Relaxed structures from a DFT study of an O vacancy near the interface of amorphous HfO2 on amorphous InGa3Zn2O8

They can include metastable forms and reference structures, such as a clean host or a free molecule. Learned potentials proposed many of the starting structures, and made any amorphous part.

A reaction's end (Ga30H2Hf40In10O159Zn20, charge +2), relaxed in r2SCAN:
261
Lattice="11 0 0 0 11 0 0 0 25.96" pbc="T T T"
Ga 0.823 4.786 0.224
O 0.647 1.341 0.393
Ga 1.789 9.357 0.573
O 4.484 5.761 0.727
O 4.235 10.978 0.682
O 10.292 5.812 0.898
O 0.411 8.135 0.892
O 3.418 8.457 0.893
Zn 4.753 1.832 1.146
In 9.768 2.41 1.103
O 7.757 9.961 1.284
O 7.201 5.782 1.566
O 1.819 5.52 1.661
Zn 7.073 7.934 1.737
Zn 7.327 0.829 1.768
In 9.816 9.756 1.836
O 1.071 10.383 1.956
Zn 5.725 4.562 2.07
Ga 4.497 9.756 2.107
Ga 1.402 1.298 2.164
O 6.255 2.602 2.157
O 3.145 2.019 2.251
Ga 0.504 6.771 2.276
O 8.972 7.726 2.323
O 0.592 3.064 2.361
O 9.363 0.831 2.462
O 8.893 3.711 2.525
Ga 8.859 5.598 2.521
In 3.46 6.758 2.469
Zn 2.635 3.847 2.721
O 5.242 8.056 2.826
O 5.774 0.035 2.971
O 1.714 7.854 3.141
O 4.255 4.897 3.362
O 10.554 5.801 3.538
O 3.359 10.13 3.513
Zn 7.573 2.866 3.653
Ga 1.503 9.655 3.741
Zn 4.032 0.962 3.788
Ga 0.156 4.08 3.891
O 10.297 9.603 3.965
O 1.164 0.762 4.074
O 8.106 6.024 4.252
In 10.078 0.774 4.51
O 1.89 4.317 4.549
In 9.026 7.919 4.486
Ga 6.737 10.645 4.48
Ga 5.437 7.87 4.701
O 7.084 8.879 4.686
O 8.015 0.972 4.925
O 3.48 6.909 4.851
O 10.223 2.97 5.02
O 6.594 3.536 5.114
Ga 3.479 5.057 5.163
O 3.65 2 5.287
Ga 7.187 5.175 5.566
O 1.601 9.318 5.589
O 5.881 6.436 5.725
O 5.847 0.269 5.961
In 1.875 1.256 6.04
Ga 2.754 8.032 6.108
Zn 5.05 2.891 6.2
O 4.563 8.701 6.324
O 9.709 7.901 6.442
O 10.803 0.329 6.541
Zn 10.997 9.311 6.681
Ga 7.462 1.129 6.766
Ga 10.405 3.409 6.799
O 4.075 4.541 6.835
Ga 4.723 10.39 7.097
O 1.016 2.667 7.318
O 7.915 5.186 7.285
O 10.505 5.162 7.272
O 3.014 0.023 7.391
Zn 5.636 7.25 7.414
O 6.308 2.322 7.591
O 9.069 2.315 7.577
Ga 9.091 6.622 7.618
O 2.009 7.45 7.682
O 8.313 10.768 7.782
Ga 9.938 0.624 8.219
Zn 0.899 5.902 8.246
O 7.388 7.654 8.232
O 5.775 10.402 8.586
In 7.671 3.611 8.713
O 0.357 9.871 8.651
Ga 4.197 4.686 8.769
Ga 7.428 9.432 8.843
O 4.526 6.676 8.886
Ga 2.176 10.371 8.906
Zn 1.735 2.698 9.021
O 3.745 2.889 9.118
Zn 5.501 1.485 9.169
O 10.172 6.927 9.199
Ga 2.822 7.416 9.415
O 5.984 4.635 9.587
O 2.339 5.495 9.563
O 3.44 9.197 9.556
O 1.944 0.813 9.98
Ga 10.687 8.728 10.001
O 9.927 1.038 10.059
O 7.166 2.062 10.126
O 8.913 9.38 10.134
In 6.329 6.65 10.166
O 8.818 4.182 10.496
O 6.391 8.836 10.482
O 1.314 7.884 10.569
Ga 9.532 5.894 10.673
Ga 4.832 9.877 10.681
O 4.833 0.693 10.761
O 1.106 3.194 10.76
Ga 8.309 0.916 10.99
In 3.363 2.061 11.136
Zn 0.512 0.516 11.19
O 8.142 6.899 11.194
Ga 1.832 4.884 11.367
Zn 7.234 3.455 11.65
O 3.508 4.085 11.666
O 10.974 5.391 11.662
Ga 7.913 8.827 11.683
O 0.081 9.659 11.829
O 5.174 6.633 11.902
In 10.305 3.14 12.015
O 7.622 10.706 12.195
O 4.443 9.344 12.391
O 8.422 2.066 12.51
Ga 4.786 5.012 12.526
Ga 1.14 8.107 12.464
O 2.081 6.397 12.778
O 2.942 1.091 12.921
O 0.108 1.329 12.935
O 6.065 3.827 13.079
Zn 5.67 8.059 13.178
O 1.234 3.812 13.341
O 10.589 7.493 13.408
O 7.567 8.295 13.393
Zn 10.358 10.433 13.438
Zn 3.404 10.299 13.584
O 9.594 4.295 13.692
Hf 0.19 5.576 13.819
Hf 7.426 0.846 14.042
O 2.114 8.673 14.05
Hf 1.756 2.107 14.106
O 4.229 5.271 14.313
Zn 8.975 7.624 14.499
Hf 3.145 6.941 14.64
O 8.871 10.707 14.702
O 5.741 1.858 14.906
O 4.922 7.894 14.969
O 0.314 10.517 15.115
Hf 5.297 3.805 15.171
O 6.186 10.457 15.238
O 8.57 2.16 15.302
O 1.627 5.727 15.289
O 3.089 10.802 15.447
O 3.196 2.884 15.476
Hf 8.87 4.185 15.616
O 7.022 4.932 15.61
O 10.031 5.924 15.593
O 0.719 1.903 15.835
Hf 9.985 0.837 16.051
Hf 1.566 9.432 16.149
O 8.025 7.823 16.166
Hf 4.779 0.563 16.258
Hf 6.202 8.713 16.357
O 2.695 7.649 16.593
O 10.984 8.064 16.778
O 0.027 4.022 16.927
Hf 0.648 6.149 16.993
Hf 1.945 2.954 17.163
O 5.303 3.984 17.201
O 4.777 9.746 17.489
O 10.017 10.358 17.485
O 8.484 4.3 17.631
O 5.508 7.172 17.623
O 6.092 1.159 17.704
Hf 6.81 5.533 17.813
Hf 9.116 8.443 17.788
O 3.551 1.757 17.877
O 9.593 1.807 17.9
O 2.097 10.077 17.941
O 2.176 4.803 18.006
O 7.421 9.592 18.024
Hf 3.693 8.061 18.393
O 1.095 1.728 18.656
Hf 10.124 3.641 18.724
O 8.23 6.78 18.721
Hf 5.314 2.754 18.838
O 10.781 5.757 18.857
O 1.722 7.531 19.071
Hf 10.291 0.376 19.156
Hf 6.652 0.014 19.334
Hf 2.773 0.436 19.344
O 6.283 4.615 19.527
O 3.866 6.351 19.624
O 10.137 8.432 19.584
O 7.023 2.091 19.851
Hf 1.785 5.612 19.885
O 4.741 0.913 20.009
O 3.502 9.422 20.023
O 8.976 4.409 20.214
O 8.593 10.92 20.184
H 10.123 2.004 20.27
O 0.698 3.865 20.3
O 0.881 10.776 20.297
Hf 9.465 6.444 20.418
O 4.308 3.418 20.5
Hf 0.94 8.735 20.555
O 6.298 9.804 20.967
O 2.478 1.621 21.161
Hf 7.503 3.466 21.191
Hf 4.687 5.358 21.222
O 0.397 6.749 21.288
O 8.152 7.685 21.368
Hf 0.661 2.25 21.468
O 2.658 5.555 21.732
Hf 4.465 9.085 21.846
Hf 8.237 9.646 21.838
O 6.569 5.003 22.029
O 5.314 7.229 21.997
O 10.362 9.408 22.012
Hf 4.292 2.018 22.065
O 2.346 8.423 22.084
O 9.184 2.672 22.382
O 9.086 5.6 22.42
O 6.383 2.224 22.594
O 4.322 10.982 22.554
H 9.078 1.76 22.733
O 4.253 3.954 22.974
Hf 7.25 6.72 22.964
O 0.686 3.449 23.076
Hf 1.67 6.773 23.066
O 0.44 0.947 23.209
O 7.236 8.784 23.474
O 8.757 10.865 23.465
Hf 9.863 4.302 23.697
Hf 10.775 10.136 23.801
O 0.456 8.186 24.037
O 4.258 8.903 24.005
O 3.224 1.684 24.052
O 0.286 5.743 24.433
O 3.111 6.358 24.401
O 5.811 5.98 24.486
Hf 6.858 2.214 24.592
O 8.054 3.881 24.605
Hf 3.922 10.813 24.59
O 6.035 0.296 24.733
Hf 1.329 2.131 24.667
O 8.463 6.684 24.71
Hf 4.083 4.537 24.846
O 1.866 10.312 24.951
Hf 7.547 9.988 25.145
Hf 10.211 7.324 25.377
Hf 4.661 7.468 25.382
O 9.62 9.404 25.436
O 10.637 3.453 25.461
O 2.3 3.809 25.496
O 5.338 3.048 25.567
Zn 7.326 5.376 25.679
O 8.167 1.352 25.902
O 6.28 8.454 25.95

A reaction's end (Ga30H2Hf40In10O159Zn20, charge +2), relaxed in r2SCAN:
261
Lattice="11 0 0 0 11 0 0 0 25.96" pbc="T T T"
Ga 0.843 4.777 0.209
O 0.665 1.316 0.458
Ga 1.812 9.332 0.591
O 4.5 5.737 0.725
O 4.263 10.963 0.691
O 10.293 5.78 0.899
O 0.482 8.064 0.861
O 3.448 8.438 0.897
Zn 4.764 1.823 1.149
In 9.797 2.408 1.123
O 7.741 9.944 1.288
O 7.224 5.749 1.545
O 1.828 5.499 1.668
Zn 7.085 7.899 1.74
Zn 7.335 0.819 1.771
In 9.81 9.755 1.844
O 1.067 10.342 1.973
Zn 5.729 4.552 2.058
Ga 4.519 9.743 2.117
Ga 1.417 1.275 2.209
O 6.252 2.594 2.175
O 3.159 2.001 2.267
Ga 0.518 6.748 2.276
O 8.993 7.718 2.313
O 0.605 3.048 2.392
O 9.364 0.819 2.478
O 8.905 3.694 2.543
Ga 8.876 5.578 2.511
In 3.471 6.744 2.464
Zn 2.642 3.837 2.719
O 5.259 8.041 2.829
O 5.784 0.027 2.988
O 1.723 7.83 3.153
O 4.264 4.893 3.367
O 10.559 5.794 3.545
O 3.367 10.115 3.515
Zn 7.573 2.856 3.659
Ga 1.512 9.629 3.746
Zn 4.053 0.949 3.797
Ga 0.165 4.075 3.905
O 10.293 9.593 3.978
O 1.167 0.744 4.088
O 8.101 6.02 4.236
In 10.077 0.768 4.518
In 9.032 7.907 4.48
Ga 6.747 10.638 4.496
O 1.901 4.312 4.56
Ga 5.441 7.868 4.705
O 7.091 8.871 4.699
O 8.017 0.972 4.938
O 3.492 6.912 4.862
O 10.231 2.965 5.033
O 6.605 3.532 5.127
Ga 3.485 5.059 5.162
O 3.658 1.986 5.296
Ga 7.192 5.176 5.561
O 1.602 9.317 5.595
O 5.889 6.437 5.732
O 5.853 0.266 5.975
In 1.875 1.262 6.044
Ga 2.759 8.036 6.113
Zn 5.051 2.895 6.199
O 4.565 8.708 6.334
O 9.705 7.902 6.443
O 10.798 0.334 6.547
Zn 10.99 9.318 6.674
Ga 7.461 1.137 6.774
Ga 10.404 3.41 6.808
O 4.079 4.544 6.838
Ga 4.717 10.398 7.107
O 1.017 2.67 7.324
O 7.907 5.199 7.287
O 10.495 5.164 7.282
O 3.007 0.032 7.401
Zn 5.635 7.258 7.413
O 6.302 2.329 7.599
O 9.066 2.32 7.587
Ga 9.082 6.632 7.62
O 1.999 7.471 7.686
O 8.307 10.776 7.796
Ga 9.936 0.626 8.23
Zn 0.889 5.923 8.236
O 7.378 7.668 8.248
O 5.76 10.416 8.604
In 7.666 3.62 8.71
O 0.339 9.898 8.657
Ga 4.199 4.701 8.765
O 4.519 6.688 8.885
Ga 7.417 9.449 8.856
Ga 2.163 10.387 8.914
Zn 1.734 2.708 9.024
O 3.741 2.909 9.13
Zn 5.492 1.5 9.178
O 10.158 6.949 9.198
Ga 2.813 7.435 9.416
O 5.983 4.649 9.597
O 2.325 5.522 9.556
O 3.432 9.213 9.558
O 1.941 0.829 9.993
Ga 10.67 8.748 10.002
O 9.917 1.059 10.072
O 7.162 2.071 10.129
O 8.901 9.399 10.149
In 6.325 6.671 10.163
O 8.807 4.201 10.491
O 6.384 8.86 10.498
O 1.299 7.923 10.568
Ga 9.515 5.916 10.669
Ga 4.821 9.899 10.681
O 4.826 0.717 10.779
O 1.085 3.219 10.752
Ga 8.3 0.932 11.007
In 3.356 2.089 11.147
Zn 0.504 0.535 11.198
O 8.131 6.918 11.208
Ga 1.808 4.917 11.34
Zn 7.206 3.474 11.639
O 10.971 5.429 11.642
O 3.469 4.115 11.668
Ga 7.904 8.843 11.699
O 0.058 9.692 11.846
O 5.159 6.66 11.889
In 10.286 3.162 11.989
O 7.631 10.723 12.223
O 4.417 9.367 12.389
O 8.395 2.095 12.524
Ga 4.764 5.039 12.506
Ga 1.116 8.148 12.464
O 2.053 6.438 12.771
O 2.918 1.139 12.934
O 0.075 1.357 12.937
O 6.011 3.821 13.053
Zn 5.649 8.079 13.171
O 1.172 3.821 13.353
O 10.567 7.528 13.405
O 7.545 8.316 13.41
Zn 10.328 10.474 13.453
O 9.514 4.375 13.602
Zn 3.412 10.35 13.585
Hf 0.161 5.605 13.798
Hf 7.402 0.883 14.056
Hf 1.71 2.124 14.124
O 2.085 8.722 14.055
O 4.177 5.301 14.28
Zn 8.959 7.638 14.506
Hf 3.113 6.972 14.62
O 8.856 10.768 14.749
O 5.718 1.887 14.912
O 4.885 7.936 14.958
O 0.29 10.593 15.131
Hf 5.213 3.821 15.151
O 6.169 10.498 15.222
O 8.555 2.223 15.335
O 1.595 5.754 15.261
O 3.074 10.863 15.439
O 3.14 2.922 15.498
Hf 8.73 4.279 15.479
O 6.905 5.021 15.507
O 9.998 5.932 15.569
O 0.68 1.944 15.868
Hf 9.959 0.899 16.088
Hf 1.556 9.466 16.12
O 7.985 7.826 16.166
Hf 4.765 0.599 16.294
Hf 6.18 8.763 16.328
O 2.635 7.647 16.575
O 10.949 8.099 16.745
O 0.045 4.071 16.927
Hf 0.665 6.206 16.976
Hf 1.922 2.95 17.207
O 5.296 3.983 17.16
O 8.39 4.37 17.503
O 4.795 9.805 17.469
O 10.058 10.38 17.491
O 5.445 7.235 17.593
O 6.11 1.211 17.726
Hf 6.717 5.621 17.776
Hf 9.081 8.447 17.785
O 3.557 1.771 17.893
O 2.206 10.022 17.907
O 2.174 4.811 18.016
O 7.432 9.646 18.002
O 9.594 1.845 18.079
Hf 3.641 8.12 18.386
O 1.101 1.603 18.65
Hf 9.982 3.808 18.604
O 8.176 6.824 18.701
O 10.739 5.822 18.822
Hf 5.325 2.819 18.855
Hf 10.355 0.319 19.142
O 1.671 7.534 19.057
Hf 6.675 0.068 19.343
Hf 2.793 0.415 19.362
O 6.081 4.779 19.448
O 3.801 6.416 19.628
O 10.093 8.457 19.588
O 7.048 2.199 19.888
Hf 1.757 5.613 19.87
O 4.766 0.952 20.041
O 3.577 9.43 20.021
O 8.825 4.513 20.107
O 0.545 3.8 20.215
O 0.967 10.636 20.201
O 8.592 10.948 20.169
Hf 9.416 6.461 20.416
O 4.231 3.413 20.468
Hf 0.901 8.678 20.595
O 6.313 9.827 20.965
Hf 4.718 5.339 21.141
O 2.427 1.606 21.199
H 9.955 1.141 21.327
O 0.369 6.697 21.289
H 10.515 0.614 21.399
Hf 7.661 3.403 21.355
O 8.132 7.697 21.37
Hf 0.663 2.417 21.644
O 2.637 5.499 21.697
Hf 4.489 9.054 21.848
Hf 8.216 9.643 21.85
Hf 4.29 1.993 22.034
O 6.602 4.967 21.975
O 5.324 7.192 21.981
O 10.38 9.472 22
O 2.37 8.365 22.061
O 9.482 2.873 22.202
O 9.09 5.628 22.425
O 6.422 2.172 22.607
O 4.324 10.956 22.557
O 4.285 3.921 22.943
Hf 7.246 6.685 22.963
Hf 1.691 6.724 23.058
O 0.901 3.534 23.182
O 0.476 0.971 23.318
O 7.186 8.749 23.457
O 8.759 10.757 23.525
Hf 9.892 4.275 23.662
Hf 10.776 10.136 23.839
O 0.439 8.173 23.994
O 4.26 8.868 24.007
O 3.283 1.668 24.096
O 0.312 5.738 24.444
O 3.133 6.309 24.383
O 8.071 3.855 24.503
O 5.824 5.931 24.475
Hf 6.9 2.157 24.6
Hf 3.952 10.783 24.597
O 6.072 0.246 24.75
O 8.461 6.692 24.722
Hf 1.398 2.093 24.761
Hf 4.118 4.485 24.817
O 1.89 10.303 24.979
Hf 7.554 9.911 25.148
O 10.667 3.422 25.45
Hf 10.229 7.304 25.377
Hf 4.667 7.423 25.38
O 9.655 9.386 25.499
O 5.392 3.027 25.564
O 2.354 3.786 25.564
Zn 7.356 5.339 25.656
O 8.199 1.378 25.944
O 6.296 8.388 25.949

A reaction's end (Ga30H2Hf40In10O159Zn20, charge +2), relaxed in r2SCAN:
261
Lattice="11 0 0 0 11 0 0 0 25.96" pbc="T T T"
Ga 0.827 4.778 0.194
O 0.665 1.319 0.422
Ga 1.797 9.331 0.575
O 4.485 5.736 0.717
O 4.24 10.96 0.694
O 10.273 5.772 0.894
O 0.469 8.059 0.854
O 3.433 8.434 0.904
In 9.799 2.389 1.122
Zn 4.75 1.817 1.152
O 7.722 9.939 1.294
O 7.21 5.746 1.544
O 1.815 5.486 1.658
Zn 7.074 7.896 1.742
Zn 7.325 0.811 1.772
In 9.802 9.746 1.834
O 1.059 10.338 1.963
Zn 5.726 4.542 2.059
Ga 4.501 9.732 2.116
Ga 1.412 1.259 2.183
O 6.253 2.581 2.162
O 3.15 1.992 2.268
Ga 0.509 6.74 2.267
O 8.987 7.713 2.302
O 0.6 3.026 2.389
O 9.361 0.804 2.476
O 8.902 3.681 2.537
Ga 8.87 5.565 2.497
In 3.459 6.733 2.468
Zn 2.63 3.825 2.719
O 5.249 8.027 2.83
O 5.769 0.014 2.985
O 1.712 7.816 3.151
O 4.257 4.879 3.36
O 10.554 5.78 3.536
O 3.355 10.1 3.518
Zn 7.574 2.838 3.65
Ga 1.5 9.614 3.749
Zn 4.041 0.932 3.796
Ga 0.161 4.061 3.898
O 10.299 9.575 3.97
O 1.166 0.72 4.083
O 8.098 6.011 4.22
In 10.079 0.75 4.516
In 9.039 7.89 4.474
Ga 6.745 10.613 4.48
O 1.896 4.306 4.557
Ga 5.44 7.843 4.705
O 7.093 8.848 4.689
O 8.016 0.948 4.928
O 3.489 6.891 4.864
O 10.238 2.948 5.031
O 6.599 3.52 5.109
Ga 3.484 5.039 5.168
O 3.653 1.968 5.296
Ga 7.199 5.159 5.544
O 1.606 9.284 5.602
O 5.889 6.41 5.729
O 5.852 0.234 5.963
In 1.883 1.21 6.043
Ga 2.767 8.008 6.131
Zn 5.052 2.877 6.188
O 4.578 8.673 6.342
O 9.716 7.872 6.439
O 10.803 0.297 6.548
Zn -0.001 9.284 6.69
Ga 7.448 1.1 6.762
Ga 10.434 3.387 6.804
O 4.077 4.516 6.847
Ga 4.738 10.361 7.112
O 1.035 2.625 7.325
O 10.528 5.134 7.301
O 7.934 5.18 7.261
Zn 5.658 7.224 7.418
O 3.026 10.988 7.397
O 6.309 2.309 7.578
O 9.078 2.3 7.56
Ga 9.113 6.602 7.623
O 2.037 7.424 7.714
O 8.309 10.743 7.777
Ga 9.922 0.618 8.204
Zn 0.93 5.875 8.267
O 7.398 7.635 8.259
O 5.779 10.401 8.607
In 7.692 3.6 8.666
O 0.382 9.834 8.662
Ga 4.222 4.663 8.783
O 4.551 6.641 8.891
Ga 7.436 9.421 8.861
Ga 2.196 10.325 8.909
Zn 1.79 2.655 9.012
Zn 5.479 1.496 9.174
O 3.783 2.865 9.155
O 10.194 6.915 9.205
Ga 2.852 7.383 9.453
O 6.029 4.618 9.613
O 2.366 5.465 9.595
O 3.466 9.168 9.58
O 1.978 0.775 9.979
O 9.903 1.025 10.037
Ga 10.712 8.701 10.014
O 7.175 2.059 10.084
O 8.937 9.348 10.141
In 6.344 6.649 10.184
O 8.864 4.184 10.447
O 6.409 8.843 10.505
O 1.333 7.851 10.602
O 1.122 3.145 10.742
Ga 9.559 5.899 10.679
Ga 4.84 9.88 10.708
O 4.868 0.7 10.801
Ga 8.297 0.939 11.005
Zn 0.49 0.488 11.118
In 3.348 2.004 11.198
O 8.156 6.879 11.224
Ga 1.841 4.8 11.38
Zn 7.184 3.495 11.526
O 3.538 4.043 11.686
O 0.001 5.357 11.671
Ga 7.939 8.826 11.694
O 0.106 9.643 11.847
O 5.081 6.702 11.854
In 10.254 3.172 11.962
O 7.673 10.704 12.214
O 4.442 9.369 12.418
O 8.329 2.123 12.499
Ga 4.715 5.094 12.524
Ga 1.15 8.09 12.495
O 10.994 1.355 12.801
O 2.119 6.391 12.849
O 2.878 0.989 12.958
O 6.213 4.135 12.984
Zn 5.66 8.07 13.163
O 1.31 3.767 13.315
O 10.588 7.436 13.395
O 7.554 8.299 13.4
Zn 10.402 10.46 13.432
Zn 3.429 10.249 13.694
O 9.704 4.243 13.757
Hf 0.275 5.545 13.837
Hf 7.418 0.851 14.051
Hf 1.581 1.976 14.069
O 2.065 8.673 14.119
O 4.284 5.298 14.377
Zn 8.93 7.502 14.464
O 5.727 2.05 14.716
Hf 3.15 6.981 14.724
O 8.953 10.74 14.69
Hf 5.7 4.05 15.031
O 4.924 7.981 14.978
O 0.618 10.908 14.961
O 8.469 2.202 15.311
O 6.136 10.65 15.297
O 1.679 5.674 15.366
O 3.066 2.475 15.528
O 7.292 5.134 15.547
O 10.094 5.963 15.6
O 3.304 10.611 15.613
O 0.446 2.269 15.744
Hf 9.07 4.17 15.713
Hf 9.977 0.943 16.015
Hf 4.623 1.023 16.129
O 7.968 7.901 16.122
Hf 1.484 9.549 16.209
Hf 6.192 8.858 16.341
O 2.673 7.724 16.632
O 0.005 8.073 16.701
Hf 0.676 6.181 17.045
O 5.462 3.984 17.052
O 10.941 4.113 17.075
Hf 1.866 2.979 17.155
O 10.383 10.384 17.24
O 6.012 1.252 17.647
O 5.497 7.243 17.56
O 8.414 4.28 17.665
Hf 9.185 8.496 17.685
Hf 6.847 5.682 17.784
O 9.516 1.729 17.901
O 4.994 9.736 17.932
O 7.616 9.766 17.879
O 3.547 1.932 17.953
O 2.159 4.823 18.036
O 2.163 10.092 17.988
Hf 3.647 8.1 18.444
O 1.063 1.649 18.496
O 8.322 6.916 18.69
Hf 5.4 2.884 18.83
Hf 9.996 3.578 18.791
O 10.739 5.836 18.907
Hf 10.351 0.222 19.078
O 1.638 7.566 19.066
Hf 6.309 10.807 19.092
Hf 2.758 0.534 19.38
O 6.079 4.879 19.403
O 10.182 9.036 19.434
O 3.793 6.455 19.645
O 7.088 2.246 19.901
Hf 1.711 5.625 19.908
O 4.725 0.949 20.01
O 3.34 9.462 20.117
O 8.474 0.107 20.181
H 8.1 1.037 20.227
H 10.13 1.914 20.172
O 8.844 4.476 20.189
O 0.591 3.846 20.291
O 0.899 10.907 20.369
O 4.343 3.436 20.483
Hf 9.437 6.373 20.471
Hf 0.995 8.834 20.576
O 6.248 9.755 20.887
O 2.441 1.728 21.162
Hf 4.707 5.368 21.16
O 0.344 6.848 21.259
O 8.169 7.699 21.343
Hf 7.629 3.391 21.442
Hf 0.534 2.223 21.54
O 2.615 5.56 21.715
Hf 8.162 9.643 21.834
Hf 4.43 9.072 21.884
Hf 4.268 2.031 22.05
O 6.593 5.005 21.971
O 5.3 7.216 21.992
O 10.321 9.46 21.971
O 2.325 8.433 22.147
O 9.366 2.785 22.312
O 9.093 5.62 22.459
O 6.379 2.18 22.643
O 4.325 10.982 22.555
O 4.262 3.963 22.943
Hf 7.229 6.71 22.965
O 0.786 3.431 23.112
Hf 1.648 6.76 23.077
O 0.462 0.91 23.248
O 7.142 8.774 23.413
O 8.712 10.741 23.513
Hf 9.893 4.217 23.662
Hf 10.714 10.125 23.794
O 0.382 8.175 23.998
O 4.26 8.893 24.016
O 3.257 1.684 24.069
O 0.295 5.734 24.441
O 3.101 6.342 24.393
O 8.038 3.872 24.532
O 5.805 5.953 24.465
Hf 6.886 2.169 24.63
Hf 3.929 10.806 24.603
Hf 1.358 2.098 24.69
O 8.41 6.754 24.727
O 6.056 0.255 24.77
Hf 4.09 4.504 24.826
O 1.894 10.294 24.967
Hf 7.532 9.912 25.155
Hf 10.195 7.302 25.383
Hf 4.646 7.434 25.383
O 10.648 3.419 25.453
O 2.318 3.789 25.514
O 9.625 9.39 25.502
O 5.354 3.032 25.568
Zn 7.337 5.359 25.65
O 8.197 1.361 25.941
O 6.283 8.392 25.944
